Relaxed crystal structures

Ir5Si3 (Pbam), relaxed in r2SCAN:
{"group": "Pbam", "cell": {"a": 5.239, "b": 10.845, "c": 3.86}, "sites": [["Ir", "2a", 0, 0, 0], ["Ir", "4g", 0.1758, 0.2922, 0], ["Ir", "4h", 0.1561, 0.6106, 0.5], ["Si", "2c", 0, 0.5, 0], ["Si", "4h", 0.0862, 0.844, 0.5]]}

Ir5Si3 (P63/mmc), relaxed in r2SCAN:
{"group": "P6_3/mmc", "cell": {"a": 3.962, "c": 16.767}, "sites": [["Ir", "2c", "1/3", "2/3", 0.25], ["Ir", "4e", 0, 0, 0.1492], ["Ir", "4f", "1/3", "2/3", 0.5502], ["Si", "2d", "1/3", "2/3", 0.75], ["Si", "4f", "1/3", "2/3", 0.0939]]}

Ir5Si3 (Pbam), relaxed in MS2:
{"group": "Pbam", "cell": {"a": 5.176, "b": 10.552, "c": 3.913}, "sites": [["Ir", "2a", 0, 0, 0], ["Ir", "4g", 0.1628, 0.2886, 0], ["Ir", "4h", 0.1669, 0.6092, 0.5], ["Si", "2c", 0, 0.5, 0], ["Si", "4h", 0.113, 0.8522, 0.5]]}

Ir5Si3 (R-3m), relaxed in MS2:
{"group": "R-3m", "cell": {"a": 3.973, "c": 24.846}, "sites": [["Ir", "3b", 0, 0, 0.5], ["Ir", "6c", 0, 0, 0.1002], ["Ir", "6c", 0, 0, 0.3015], ["Si", "3a", 0, 0, 0], ["Si", "6c", 0, 0, 0.2071]]}
